Relaxed surfaces of Ti29N31 (P4/mmm)

Miller indices refer to the conventional cell with roughly a = 3.0 Å, c = 64.7 Å. A slab's termination, or an adsorbate's site, needn't be the most stable one. Unless it was free, the lattice is the bulk crystal's, which may come from another functional.

A (001) slab (31 N and 29 Ti atoms), relaxed in r2SCAN with the first 52 atoms held:
60
Lattice="2.9883 0 0 0 2.9883 0 0 0 77.2259" pbc="T T F"
N 0 0 12.697
Ti 1.494 1.494 12.69
Ti 0 0 14.831
N 1.494 1.494 14.826
N 0 0 16.942
Ti 1.494 1.494 16.945
Ti 0 0 19.056
N 1.494 1.494 19.064
N 0 0 21.177
Ti 1.494 1.494 21.179
Ti 0 0 23.295
N 1.494 1.494 23.296
N 0 0 25.413
Ti 1.494 1.494 25.412
Ti 0 0 27.533
N 1.494 1.494 27.529
N 0 0 29.648
Ti 1.494 1.494 29.646
Ti 0 0 31.763
N 1.494 1.494 31.765
N 0 0 33.881
Ti 1.494 1.494 33.882
Ti 0 0 35.998
N 1.494 1.494 35.999
N 0 0 38.115
Ti 1.494 1.494 38.117
Ti 0 0 40.233
N 1.494 1.494 40.233
Ti 1.494 1.494 42.349
N 0 0 42.35
Ti 0 0 44.467
N 1.494 1.494 44.466
N 0 0 46.585
Ti 1.494 1.494 46.583
Ti 0 0 48.702
N 1.494 1.494 48.701
N 0 0 50.818
Ti 1.494 1.494 50.819
Ti 0 0 52.933
N 1.494 1.494 52.937
N 0 0 55.052
Ti 1.494 1.494 55.053
Ti 0 0 57.17
N 1.494 1.494 57.17
N 0 0 59.288
Ti 1.494 1.494 59.286
Ti 0 0 61.409
N 1.494 1.494 61.401
N 0 0 63.524
Ti 1.494 1.494 63.521
Ti 0 0 65.635
N 1.494 1.494 65.64
N 0 0 7.326
N 0 0 8.431
Ti 0 0 10.626
N 1.494 1.494 10.6
Ti 1.494 1.494 67.745
N 0 0 67.764
Ti 0 0 69.755
N 1.494 1.494 69.922

A (112) slab (155 N and 145 Ti atoms), relaxed in r2SCAN with the first 124 atoms held:
300
Lattice="4.2261 0 0 0 64.7775 0 0 0 27.002" pbc="T T F"
N 0 31.413 11.356
N 0 32.537 11.429
N 0 64.364 11.392
Ti 2.113 64.364 11.392
Ti 0 1.698 11.53
N 2.113 1.7 11.531
Ti 0 34.646 11.567
N 2.113 34.68 11.569
N 0 3.811 11.669
Ti 2.113 3.812 11.669
N 0 36.749 11.705
Ti 2.113 36.742 11.704
Ti 0 5.923 11.807
N 2.113 5.925 11.807
Ti 0 38.878 11.844
N 2.113 38.873 11.843
N 0 8.036 11.945
Ti 2.113 8.038 11.945
N 0 40.985 11.981
Ti 2.113 40.988 11.982
N 2.113 10.149 12.083
Ti 0 10.15 12.083
Ti 0 43.095 12.119
N 2.113 43.103 12.12
N 0 12.264 12.221
Ti 2.113 12.259 12.221
N 0 45.211 12.258
Ti 2.113 45.213 12.258
Ti 0 14.375 12.359
N 2.113 14.374 12.359
Ti 0 47.325 12.396
N 2.113 47.325 12.396
N 0 16.487 12.497
Ti 2.113 16.488 12.497
N 0 49.438 12.534
Ti 2.113 49.437 12.534
Ti 0 18.599 12.636
N 2.113 18.601 12.636
N 2.113 51.549 12.672
Ti 0 51.553 12.672
N 0 20.71 12.773
Ti 2.113 20.718 12.774
N 0 53.664 12.81
Ti 2.113 53.662 12.81
Ti 0 22.825 12.912
N 2.113 22.828 12.912
Ti 0 55.774 12.948
N 2.113 55.776 12.949
N 0 24.939 13.05
Ti 2.113 24.934 13.05
N 0 57.888 13.087
Ti 2.113 57.889 13.087
Ti 0 27.071 13.189
N 2.113 27.063 13.189
Ti 0 60 13.225
N 2.113 60.001 13.225
N 0 29.133 13.324
Ti 2.113 29.166 13.326
N 0 62.113 13.363
Ti 2.113 62.115 13.363
N 2.113 31.276 13.464
N 2.113 32.399 13.538
Ti 0 64.226 13.501
N 2.113 64.226 13.501
N 0 1.562 13.639
Ti 2.113 1.56 13.639
N 0 34.542 13.678
Ti 2.113 34.508 13.676
Ti 0 3.674 13.777
N 2.113 3.673 13.777
Ti 0 36.604 13.813
N 2.113 36.612 13.813
N 0 5.787 13.915
Ti 2.113 5.786 13.915
N 0 38.736 13.952
Ti 2.113 38.741 13.952
Ti 0 7.9 14.054
N 2.113 7.899 14.053
N 2.113 40.847 14.09
Ti 0 40.85 14.09
N 0 10.011 14.192
Ti 2.113 10.013 14.192
N 0 42.965 14.229
Ti 2.113 42.957 14.228
Ti 0 12.121 14.33
N 2.113 12.126 14.33
Ti 0 45.075 14.366
N 2.113 45.073 14.366
N 0 14.237 14.468
Ti 2.113 14.238 14.468
N 0 47.187 14.505
Ti 2.113 47.187 14.505
Ti 0 16.35 14.606
N 2.113 16.35 14.606
Ti 0 49.299 14.643
N 2.113 49.3 14.643
N 0 18.463 14.744
Ti 2.113 18.462 14.744
N 0 51.411 14.781
Ti 2.113 51.415 14.781
Ti 0 20.58 14.883
N 2.113 20.572 14.882
Ti 0 53.524 14.919
N 2.113 53.526 14.919
N 0 22.69 15.021
Ti 2.113 22.687 15.02
N 0 55.638 15.057
Ti 2.113 55.637 15.057
Ti 0 24.796 15.158
N 2.113 24.801 15.159
N 2.113 57.75 15.195
Ti 0 57.751 15.195
N 0 26.925 15.297
Ti 2.113 26.933 15.298
N 0 59.864 15.333
Ti 2.113 59.863 15.333
Ti 0 29.029 15.435
N 2.113 28.995 15.433
Ti 0 61.977 15.472
N 2.113 61.975 15.471
N 0 31.138 15.573
N 0 32.261 15.646
N 0 64.088 15.61
Ti 2.113 64.088 15.61
N 2.113 35.109 7.367
Ti 0 35.216 7.516
N 0 37.152 7.451
Ti 2.113 37.154 7.635
N 2.113 39.25 7.573
N 0 41.327 7.714
Ti 0 39.224 7.751
N 2.113 43.421 7.845
Ti 2.113 41.303 7.879
Ti 0 43.413 8.016
N 0 45.521 7.981
N 2.113 47.625 8.12
Ti 2.113 45.512 8.153
Ti 0 47.611 8.289
N 0 49.732 8.258
Ti 2.113 49.718 8.426
N 2.113 51.84 8.395
N 0 53.95 8.533
Ti 0 51.829 8.564
Ti 2.113 53.939 8.702
N 2.113 56.06 8.671
Ti 0 56.048 8.84
N 0 58.171 8.81
N 2.113 31.596 8.95
N 2.113 60.283 8.948
Ti 2.113 58.16 8.978
Ti 0 60.273 9.116
N 0 62.396 9.086
N 2.113 32.678 9.175
N 2.113 64.507 9.227
Ti 2.113 62.384 9.255
N 0 1.841 9.366
N 0 34.845 9.42
Ti 0 64.495 9.396
Ti 2.113 1.831 9.535
N 2.113 3.953 9.504
Ti 2.113 34.868 9.481
N 0 6.067 9.642
Ti 0 36.959 9.627
N 2.113 36.952 9.625
Ti 0 3.943 9.673
N 0 39.067 9.747
Ti 2.113 6.054 9.811
N 2.113 8.178 9.78
Ti 2.113 39.063 9.755
Ti 0 8.167 9.949
N 0 10.291 9.918
Ti 0 41.173 9.881
N 2.113 41.155 9.876
N 0 43.268 10.014
Ti 2.113 43.255 10.01
Ti 2.113 10.279 10.087
N 2.113 12.404 10.057
Ti 0 45.364 10.148
N 2.113 45.371 10.148
Ti 0 12.393 10.225
N 0 14.514 10.195
N 2.113 16.627 10.331
N 0 47.474 10.286
Ti 2.113 47.483 10.286
Ti 2.113 14.506 10.364
Ti 0 49.585 10.423
N 2.113 49.587 10.424
Ti 0 16.616 10.501
N 0 18.741 10.472
Ti 2.113 18.727 10.639
N 2.113 20.845 10.609
N 0 51.695 10.561
Ti 2.113 51.693 10.559
N 0 22.955 10.747
Ti 0 53.805 10.697
N 2.113 53.805 10.698
Ti 0 20.839 10.778
N 0 55.917 10.837
Ti 2.113 55.917 10.835
Ti 2.113 22.95 10.915
N 2.113 25.055 10.881
N 0 27.185 11.047
Ti 0 58.03 10.974
N 2.113 58.028 10.975
Ti 0 25.046 11.053
N 0 60.141 11.113
Ti 2.113 60.139 11.111
Ti 2.113 27.169 11.201
N 2.113 29.174 11.242
Ti 0 62.252 11.25
N 2.113 62.252 11.251
Ti 0 29.203 11.37
Ti 0 34.471 15.632
Ti 0 1.423 15.752
N 2.113 1.422 15.751
N 2.113 34.501 15.76
Ti 2.113 36.505 15.801
N 0 3.534 15.889
Ti 2.113 3.535 15.891
Ti 0 38.628 15.949
Ti 0 5.645 16.028
N 2.113 5.646 16.027
N 0 36.49 15.955
N 2.113 38.62 16.121
Ti 2.113 40.725 16.087
N 0 7.757 16.165
Ti 2.113 7.757 16.167
Ti 0 42.835 16.224
Ti 0 9.87 16.305
N 2.113 9.869 16.304
N 0 40.719 16.255
N 0 11.98 16.441
Ti 2.113 11.982 16.443
N 2.113 42.83 16.393
Ti 2.113 44.947 16.363
N 0 44.934 16.53
Ti 0 47.058 16.501
Ti 0 14.09 16.579
N 2.113 14.088 16.578
Ti 2.113 49.169 16.638
N 0 16.2 16.716
Ti 2.113 16.191 16.716
N 2.113 47.047 16.671
N 0 49.161 16.807
Ti 0 51.282 16.777
Ti 0 18.311 16.854
N 2.113 18.304 16.854
N 2.113 51.271 16.945
Ti 2.113 53.395 16.915
N 0 20.407 16.988
Ti 2.113 20.419 16.992
Ti 0 22.502 17.121
N 2.113 22.52 17.126
N 0 53.384 17.084
Ti 0 55.508 17.053
Ti 2.113 24.612 17.247
N 2.113 55.497 17.222
Ti 2.113 57.621 17.191
N 0 24.608 17.255
Ti 0 59.732 17.329
Ti 0 26.716 17.375
N 2.113 26.723 17.377
N 0 57.608 17.36
Ti 2.113 28.807 17.521
N 2.113 59.721 17.498
Ti 2.113 61.844 17.467
N 0 28.83 17.582
N 0 61.834 17.636
Ti 0 63.957 17.606
Ti 2.113 1.291 17.747
N 2.113 30.997 17.827
N 2.113 63.945 17.775
N 0 1.279 17.916
Ti 0 3.402 17.886
Ti 2.113 5.514 18.024
N 2.113 3.391 18.054
N 2.113 32.079 18.052
N 0 5.504 18.192
Ti 0 7.627 18.162
N 2.113 7.614 18.331
Ti 2.113 9.736 18.3
Ti 0 11.846 18.438
N 0 9.725 18.469
N 2.113 11.834 18.607
Ti 2.113 13.956 18.576
N 0 13.942 18.744
Ti 0 16.063 18.713
Ti 2.113 18.163 18.849
N 2.113 16.05 18.882
N 0 18.154 19.021
Ti 0 20.262 18.986
Ti 2.113 22.372 19.123
N 2.113 20.253 19.157
N 0 22.348 19.288
Ti 0 24.45 19.251
N 2.113 24.425 19.429
Ti 2.113 26.521 19.367
Ti 0 28.458 19.486
N 0 26.523 19.551
N 2.113 28.566 19.635

A (111) slab (155 N and 145 Ti atoms), relaxed in r2SCAN with the first 112 atoms held:
300
Lattice="4.2261 0 0 2.113 64.6741 0 0 0 25.1905" pbc="T T F"
Ti 2.113 6.209 10.638
N 4.226 6.21 10.638
N 2.113 8.325 10.707
Ti 4.226 8.327 10.707
Ti 2.113 10.443 10.776
N 4.226 10.441 10.776
N 2.113 12.559 10.845
Ti 4.226 12.555 10.845
Ti 2.113 14.675 10.915
N 4.226 14.674 10.915
N 2.113 16.79 10.984
Ti 4.226 16.79 10.984
Ti 2.113 18.905 11.053
N 4.226 18.907 11.053
N 2.113 21.019 11.122
Ti 4.226 21.027 11.122
Ti 2.113 23.137 11.191
N 4.226 23.141 11.191
N 2.113 25.255 11.261
Ti 4.226 25.25 11.26
Ti 2.113 27.39 11.33
N 4.226 27.383 11.33
N 2.113 29.456 11.398
Ti 4.226 29.489 11.399
N 4.226 31.602 11.468
N 4.226 32.727 11.505
Ti 4.226 34.84 11.574
N 2.113 34.873 11.575
Ti 2.113 36.938 11.642
N 4.226 36.946 11.643
N 2.113 39.074 11.712
Ti 4.226 39.079 11.712
Ti 2.113 41.192 11.781
N 4.226 41.188 11.781
N 2.113 43.31 11.851
Ti 4.226 43.302 11.85
Ti 2.113 45.424 11.92
N 4.226 45.422 11.92
N 2.113 47.539 11.989
Ti 4.226 47.539 11.989
Ti 2.113 49.654 12.058
N 4.226 49.655 12.058
N 2.113 51.769 12.127
Ti 4.226 51.774 12.127
Ti 2.113 53.886 12.196
N 4.226 53.888 12.196
N 2.113 56.003 12.266
Ti 4.226 56.002 12.266
Ti 2.113 58.12 12.335
N 4.226 58.118 12.335
N 2.113 60.236 12.404
Ti 4.226 60.235 12.404
Ti 2.113 62.352 12.473
N 4.226 62.35 12.473
N 2.113 64.467 12.542
Ti 4.226 64.467 12.542
N 2.113 1.909 12.612
Ti 4.226 1.908 12.611
Ti 2.113 4.025 12.681
N 4.226 4.024 12.681
N 2.113 6.141 12.75
Ti 4.226 6.14 12.75
Ti 2.113 8.258 12.819
N 4.226 8.256 12.819
N 2.113 10.372 12.888
Ti 4.226 10.374 12.888
Ti 2.113 12.486 12.957
N 4.226 12.49 12.957
N 2.113 14.604 13.027
Ti 4.226 14.605 13.027
Ti 2.113 16.721 13.096
N 4.226 16.721 13.096
N 2.113 18.838 13.165
Ti 4.226 18.836 13.165
Ti 2.113 20.958 13.234
N 4.226 20.95 13.234
N 2.113 23.071 13.303
Ti 4.226 23.068 13.303
Ti 2.113 25.181 13.372
N 4.226 25.186 13.372
N 2.113 27.313 13.442
Ti 4.226 27.321 13.442
Ti 2.113 29.42 13.511
N 4.226 29.387 13.51
N 2.113 31.533 13.58
N 2.113 32.658 13.617
Ti 2.113 34.771 13.686
N 4.226 34.804 13.687
N 2.113 36.877 13.755
Ti 4.226 36.869 13.754
Ti 2.113 39.01 13.824
N 4.226 39.005 13.824
N 2.113 41.119 13.893
Ti 4.226 41.122 13.893
Ti 2.113 43.233 13.962
N 4.226 43.241 13.963
N 2.113 45.353 14.032
Ti 4.226 45.354 14.032
Ti 2.113 47.47 14.101
N 4.226 47.47 14.101
N 2.113 49.586 14.17
Ti 4.226 49.585 14.17
Ti 2.113 51.705 14.239
N 4.226 51.7 14.239
N 2.113 53.819 14.308
Ti 4.226 53.817 14.308
Ti 2.113 55.933 14.378
N 4.226 55.934 14.378
N 2.113 58.049 14.447
Ti 4.226 58.051 14.447
Ti 2.113 60.166 14.516
N 4.226 60.166 14.516
N 2.113 35.15 7.365
N 4.226 37.183 7.392
N 2.113 39.285 7.442
Ti 4.226 35.249 7.514
N 4.226 41.376 7.505
Ti 2.113 37.186 7.579
Ti 4.226 39.264 7.617
N 2.113 43.478 7.568
N 4.226 45.584 7.635
Ti 2.113 41.359 7.67
Ti 4.226 43.481 7.738
N 2.113 47.695 7.705
Ti 2.113 45.581 7.807
N 4.226 49.806 7.776
N 2.113 51.918 7.843
Ti 4.226 47.682 7.875
Ti 2.113 49.798 7.943
N 4.226 54.033 7.911
Ti 4.226 51.916 8.012
N 2.113 56.147 7.982
Ti 2.113 54.027 8.082
N 4.226 58.261 8.051
N 2.113 60.377 8.12
Ti 4.226 56.139 8.15
Ti 2.113 58.256 8.219
N 4.226 62.493 8.189
N 2.113 2.05 8.329
Ti 4.226 60.374 8.289
N 2.113 64.609 8.259
N 4.226 4.166 8.398
Ti 2.113 62.487 8.358
Ti 4.226 64.601 8.427
Ti 4.226 2.045 8.497
N 2.113 6.283 8.469
N 4.226 8.398 8.539
Ti 2.113 4.163 8.567
Ti 4.226 6.276 8.638
N 2.113 10.512 8.609
Ti 2.113 8.39 8.708
N 4.226 12.628 8.677
N 2.113 14.744 8.746
Ti 4.226 10.508 8.777
Ti 2.113 12.625 8.847
N 4.226 16.859 8.816
Ti 4.226 14.738 8.916
N 2.113 18.972 8.887
Ti 2.113 16.851 8.984
N 4.226 21.082 8.954
N 2.113 23.197 9.022
Ti 4.226 18.968 9.054
Ti 2.113 21.085 9.124
N 4.226 25.295 9.087
Ti 4.226 23.196 9.192
N 2.113 27.423 9.188
N 2.113 31.6 9.246
Ti 2.113 25.289 9.261
Ti 4.226 27.416 9.339
N 4.226 29.415 9.31
N 2.113 32.736 9.298
Ti 2.113 29.46 9.431
N 4.226 34.937 9.425
Ti 2.113 34.843 9.476
N 2.113 37.047 9.56
Ti 4.226 37.065 9.565
Ti 2.113 39.205 9.623
N 4.226 39.181 9.615
N 2.113 41.288 9.673
Ti 4.226 41.294 9.672
Ti 2.113 43.382 9.735
N 4.226 43.399 9.738
N 2.113 45.506 9.805
Ti 4.226 45.502 9.806
Ti 2.113 47.625 9.875
N 4.226 47.617 9.875
N 2.113 49.732 9.944
Ti 4.226 49.733 9.942
Ti 2.113 51.841 10.01
N 4.226 51.846 10.012
N 2.113 53.959 10.081
Ti 4.226 53.959 10.08
Ti 2.113 56.078 10.149
N 4.226 56.074 10.15
N 2.113 58.19 10.22
Ti 4.226 58.19 10.218
Ti 2.113 60.303 10.287
N 4.226 60.306 10.288
N 2.113 62.42 10.358
Ti 4.226 62.422 10.356
Ti 2.113 64.538 10.426
N 4.226 64.537 10.427
Ti 2.113 1.978 10.495
N 4.226 1.979 10.497
N 2.113 4.094 10.566
Ti 4.226 4.095 10.564
N 2.113 62.281 14.587
Ti 4.226 62.282 14.59
Ti 2.113 1.838 14.728
N 4.226 1.839 14.727
Ti 2.113 64.397 14.659
N 4.226 64.397 14.657
N 2.113 3.954 14.796
Ti 4.226 3.956 14.798
Ti 2.113 6.07 14.867
N 4.226 6.07 14.865
N 2.113 8.185 14.935
Ti 4.226 8.183 14.936
Ti 2.113 10.301 15.005
N 4.226 10.3 15.004
N 2.113 12.415 15.073
Ti 4.226 12.417 15.074
Ti 2.113 14.53 15.143
N 4.226 14.527 15.141
N 2.113 16.642 15.209
Ti 4.226 16.637 15.21
Ti 2.113 18.752 15.277
N 4.226 18.756 15.28
N 2.113 20.862 15.347
Ti 4.226 20.879 15.35
Ti 2.113 22.974 15.415
N 4.226 22.971 15.411
Ti 4.226 25.05 15.463
N 2.113 25.086 15.472
Ti 2.113 27.2 15.522
N 4.226 27.219 15.525
N 2.113 29.334 15.644
Ti 4.226 29.439 15.608
Ti 4.226 34.792 15.655
Ti 2.113 36.842 15.746
N 4.226 31.528 15.791
N 2.113 34.842 15.764
Ti 4.226 38.97 15.823
N 4.226 32.666 15.853
N 4.226 36.834 15.895
Ti 2.113 41.063 15.893
N 2.113 38.963 15.997
Ti 4.226 43.174 15.961
Ti 2.113 45.293 16.031
N 4.226 41.063 16.063
N 2.113 43.178 16.13
Ti 4.226 47.409 16.101
N 4.226 45.286 16.197
Ti 2.113 49.52 16.169
Ti 4.226 51.635 16.238
N 2.113 47.401 16.27
N 4.226 49.517 16.338
Ti 2.113 53.752 16.308
N 2.113 51.631 16.407
Ti 4.226 55.87 16.377
Ti 2.113 57.985 16.446
N 4.226 53.748 16.476
N 2.113 55.863 16.545
Ti 4.226 60.098 16.516
N 4.226 57.978 16.615
Ti 2.113 62.213 16.587
Ti 4.226 1.774 16.726
N 2.113 60.094 16.685
Ti 4.226 64.332 16.657
Ti 2.113 3.887 16.796
N 4.226 62.21 16.755
N 2.113 64.325 16.825
N 2.113 1.767 16.895
Ti 4.226 6.003 16.865
Ti 2.113 8.121 16.934
N 4.226 3.883 16.965
N 2.113 5.999 17.033
Ti 4.226 10.235 17.003
N 4.226 8.113 17.102
Ti 2.113 12.344 17.072
Ti 4.226 14.46 17.142
N 2.113 10.227 17.173
N 4.226 12.342 17.242
Ti 2.113 16.578 17.21
N 2.113 14.454 17.309
Ti 4.226 18.683 17.278
Ti 2.113 20.783 17.346
N 4.226 16.565 17.379
N 2.113 18.676 17.449
Ti 4.226 22.897 17.415
N 4.226 20.781 17.517
Ti 2.113 24.998 17.469
Ti 4.226 27.098 17.502
N 2.113 22.885 17.582
N 4.226 24.976 17.64
Ti 2.113 29.063 17.579
N 2.113 27.08 17.678
N 4.226 29.082 17.708
N 2.113 31.187 18.207
N 2.113 32.246 18.521

A (113) slab (155 N and 145 Ti atoms), relaxed in r2SCAN with the first 162 atoms held:
300
Lattice="4.2261 0 0 2.113 64.9496 0 0 0 28.8982" pbc="T T F"
N 2.113 14.13 11.69
Ti 4.226 14.131 11.69
N 2.113 57.803 11.726
Ti 4.226 57.804 11.726
Ti 2.113 36.507 11.761
N 4.226 36.515 11.762
Ti 2.113 16.238 11.896
N 4.226 16.238 11.896
Ti 2.113 59.91 11.933
N 4.226 59.911 11.933
N 2.113 38.633 11.969
Ti 4.226 38.638 11.97
N 2.113 18.346 12.103
Ti 4.226 18.344 12.103
N 2.113 62.017 12.139
Ti 4.226 62.019 12.14
Ti 2.113 40.742 12.176
N 4.226 40.739 12.176
N 4.226 20.449 12.309
Ti 2.113 20.457 12.31
Ti 2.113 64.125 12.346
N 4.226 64.125 12.346
Ti 4.226 42.843 12.382
N 2.113 42.851 12.383
N 2.113 22.561 12.516
Ti 4.226 22.558 12.516
Ti 2.113 1.281 12.553
N 4.226 1.283 12.553
Ti 2.113 44.956 12.589
N 4.226 44.954 12.589
Ti 2.113 24.662 12.722
N 4.226 24.667 12.723
N 2.113 3.389 12.759
Ti 4.226 3.39 12.759
N 2.113 47.062 12.796
Ti 4.226 47.062 12.796
N 2.113 26.785 12.931
Ti 4.226 26.793 12.931
Ti 2.113 5.495 12.966
N 4.226 5.497 12.966
Ti 2.113 49.169 13.003
N 4.226 49.17 13.003
N 4.226 28.849 13.133
Ti 2.113 28.883 13.136
N 2.113 7.603 13.173
Ti 4.226 7.604 13.173
N 2.113 51.275 13.209
Ti 4.226 51.279 13.21
N 2.113 30.986 13.343
Ti 2.113 9.711 13.379
N 4.226 9.71 13.379
Ti 2.113 53.382 13.416
N 4.226 53.384 13.416
N 2.113 32.107 13.453
N 2.113 11.819 13.586
Ti 4.226 11.814 13.586
N 2.113 55.491 13.623
Ti 4.226 55.489 13.622
Ti 2.113 34.211 13.659
N 4.226 34.244 13.662
Ti 2.113 13.925 13.793
N 4.226 13.924 13.793
Ti 2.113 57.598 13.829
N 4.226 57.597 13.829
N 2.113 36.308 13.865
Ti 4.226 36.3 13.864
N 2.113 16.031 13.999
Ti 4.226 16.032 13.999
N 2.113 59.705 14.036
Ti 4.226 59.704 14.036
Ti 2.113 38.432 14.073
N 4.226 38.427 14.072
Ti 2.113 18.138 14.206
N 4.226 18.14 14.206
Ti 2.113 61.813 14.243
N 4.226 61.811 14.242
N 2.113 40.532 14.279
Ti 4.226 40.536 14.279
N 2.113 20.243 14.412
Ti 4.226 20.25 14.413
N 2.113 63.918 14.449
Ti 4.226 63.918 14.449
Ti 2.113 42.637 14.485
N 4.226 42.645 14.486
Ti 2.113 22.352 14.619
N 4.226 22.355 14.619
N 2.113 1.076 14.656
Ti 4.226 1.075 14.656
N 2.113 44.748 14.692
Ti 4.226 44.75 14.692
N 2.113 24.461 14.826
Ti 4.226 24.456 14.825
Ti 2.113 3.183 14.862
N 4.226 3.182 14.862
Ti 2.113 46.856 14.899
N 4.226 46.856 14.899
Ti 2.113 26.587 15.034
N 4.226 26.579 15.034
N 2.113 5.29 15.069
Ti 4.226 5.289 15.069
N 2.113 48.963 15.106
Ti 4.226 48.962 15.106
N 2.113 28.643 15.236
Ti 4.226 28.677 15.239
Ti 2.113 7.398 15.276
N 4.226 7.396 15.276
Ti 2.113 51.073 15.313
N 4.226 51.069 15.312
N 4.226 30.78 15.446
N 2.113 9.503 15.482
Ti 4.226 9.505 15.482
N 2.113 53.178 15.519
Ti 4.226 53.176 15.519
N 4.226 31.901 15.556
Ti 2.113 11.608 15.689
N 4.226 11.612 15.689
Ti 2.113 55.283 15.725
N 4.226 55.285 15.726
N 2.113 34.038 15.765
Ti 4.226 34.004 15.762
N 2.113 13.718 15.895
Ti 4.226 13.719 15.896
N 2.113 57.391 15.932
Ti 4.226 57.392 15.932
Ti 2.113 36.094 15.967
N 4.226 36.102 15.968
Ti 2.113 15.825 16.102
N 4.226 15.825 16.102
Ti 2.113 59.498 16.139
N 4.226 59.499 16.139
N 2.113 38.22 16.175
Ti 4.226 38.225 16.176
N 2.113 17.933 16.309
Ti 4.226 17.931 16.309
N 2.113 61.605 16.345
Ti 4.226 61.606 16.346
Ti 2.113 40.329 16.382
N 4.226 40.326 16.382
Ti 2.113 20.044 16.516
N 4.226 20.036 16.515
N 2.113 42.438 16.589
Ti 4.226 42.431 16.588
Ti 2.113 63.712 16.552
N 4.226 63.712 16.552
N 2.113 22.149 16.722
Ti 4.226 22.145 16.722
Ti 2.113 0.868 16.759
N 4.226 0.87 16.759
Ti 2.113 44.543 16.795
N 4.226 44.542 16.795
Ti 2.113 24.249 16.928
N 4.226 24.254 16.929
N 2.113 2.976 16.965
Ti 4.226 2.977 16.965
N 2.113 46.65 17.002
Ti 4.226 46.65 17.002
N 2.113 26.373 17.137
Ti 4.226 26.381 17.137
Ti 2.113 5.083 17.172
N 4.226 5.084 17.172
Ti 2.113 48.756 17.209
N 4.226 48.757 17.209
N 2.113 35.036 7.355
Ti 4.226 35.131 7.522
N 4.226 37.069 7.523
Ti 2.113 37.063 7.707
N 2.113 39.154 7.717
Ti 4.226 39.122 7.897
N 4.226 41.224 7.923
Ti 2.113 41.197 8.091
N 2.113 43.315 8.122
Ti 4.226 43.299 8.296
N 4.226 45.406 8.329
Ti 2.113 45.391 8.502
N 2.113 47.501 8.535
N 2.113 31.505 8.678
Ti 4.226 47.482 8.706
N 4.226 49.604 8.741
Ti 2.113 49.584 8.91
N 2.113 51.705 8.945
N 2.113 32.567 8.986
Ti 4.226 51.69 9.113
N 4.226 53.808 9.15
Ti 2.113 53.793 9.319
N 4.226 34.671 9.42
N 2.113 55.914 9.358
Ti 2.113 34.714 9.46
Ti 4.226 55.896 9.526
N 4.226 58.019 9.568
N 2.113 36.797 9.687
Ti 4.226 36.782 9.688
Ti 2.113 58.002 9.735
N 2.113 60.124 9.774
Ti 2.113 38.903 9.893
N 4.226 38.899 9.879
Ti 4.226 60.109 9.942
N 4.226 62.231 9.98
N 2.113 40.98 10.081
Ti 4.226 41.007 10.09
Ti 2.113 62.212 10.149
N 2.113 64.337 10.188
Ti 2.113 43.065 10.284
N 4.226 43.091 10.286
N 2.113 1.493 10.395
Ti 4.226 64.319 10.355
N 2.113 45.182 10.486
Ti 4.226 45.175 10.491
Ti 4.226 1.479 10.562
N 4.226 3.6 10.599
Ti 2.113 47.294 10.701
N 4.226 47.28 10.694
Ti 2.113 3.585 10.769
N 2.113 5.709 10.807
N 2.113 49.39 10.901
Ti 4.226 49.385 10.904
Ti 4.226 5.688 10.975
N 4.226 7.813 11.014
N 4.226 31.175 11.061
Ti 2.113 51.488 11.102
N 4.226 51.49 11.104
Ti 2.113 7.796 11.183
N 2.113 9.917 11.22
N 4.226 32.261 11.278
N 2.113 53.594 11.31
Ti 4.226 53.595 11.309
Ti 4.226 9.907 11.388
N 4.226 12.031 11.397
N 2.113 34.452 11.543
Ti 4.226 34.463 11.53
Ti 2.113 55.7 11.516
N 4.226 55.7 11.517
Ti 2.113 12.003 11.594
Ti 4.226 50.884 17.304
N 2.113 7.187 17.381
Ti 4.226 7.188 17.382
Ti 2.113 28.419 17.368
N 4.226 28.444 17.373
N 2.113 50.857 17.501
Ti 2.113 52.981 17.511
Ti 2.113 9.291 17.589
N 4.226 9.295 17.589
N 2.113 30.626 17.676
N 4.226 52.971 17.679
Ti 4.226 55.091 17.716
N 2.113 11.395 17.794
Ti 4.226 11.402 17.797
N 2.113 31.701 17.938
N 2.113 55.074 17.884
Ti 2.113 57.199 17.923
Ti 2.113 13.5 17.993
N 4.226 13.499 17.997
N 4.226 57.179 18.092
Ti 4.226 59.302 18.129
N 2.113 15.611 18.206
Ti 4.226 15.593 18.198
N 2.113 59.287 18.299
Ti 2.113 61.408 18.336
Ti 2.113 17.723 18.41
N 4.226 17.703 18.412
N 4.226 61.395 18.504
Ti 4.226 63.518 18.543
N 2.113 19.801 18.611
Ti 4.226 19.816 18.614
Ti 4.226 0.675 18.749
N 2.113 63.5 18.711
Ti 2.113 21.877 18.808
N 4.226 21.914 18.82
N 2.113 0.657 18.918
Ti 2.113 2.779 18.956
N 2.113 23.981 19.022
Ti 4.226 24.008 19.013
N 4.226 2.763 19.124
Ti 4.226 4.885 19.163
Ti 2.113 26.088 19.219
N 4.226 26.103 19.215
N 2.113 4.868 19.331
Ti 2.113 6.991 19.372
Ti 4.226 28.086 19.426
N 4.226 6.974 19.541
N 2.113 28.244 19.466
Ti 4.226 9.095 19.579
N 2.113 9.08 19.748
Ti 2.113 11.2 19.785
N 4.226 11.181 19.953
Ti 4.226 13.304 19.988
N 2.113 13.286 20.158
Ti 2.113 15.404 20.192
N 4.226 15.389 20.362
Ti 4.226 17.498 20.397
N 2.113 17.481 20.57
Ti 2.113 19.592 20.603
N 4.226 19.577 20.778
Ti 4.226 21.695 20.808
N 2.113 21.669 20.974
Ti 2.113 23.771 21.008
N 4.226 23.733 21.19
Ti 4.226 25.818 21.212
N 2.113 25.825 21.397
Ti 2.113 27.771 21.36
N 4.226 27.891 21.506
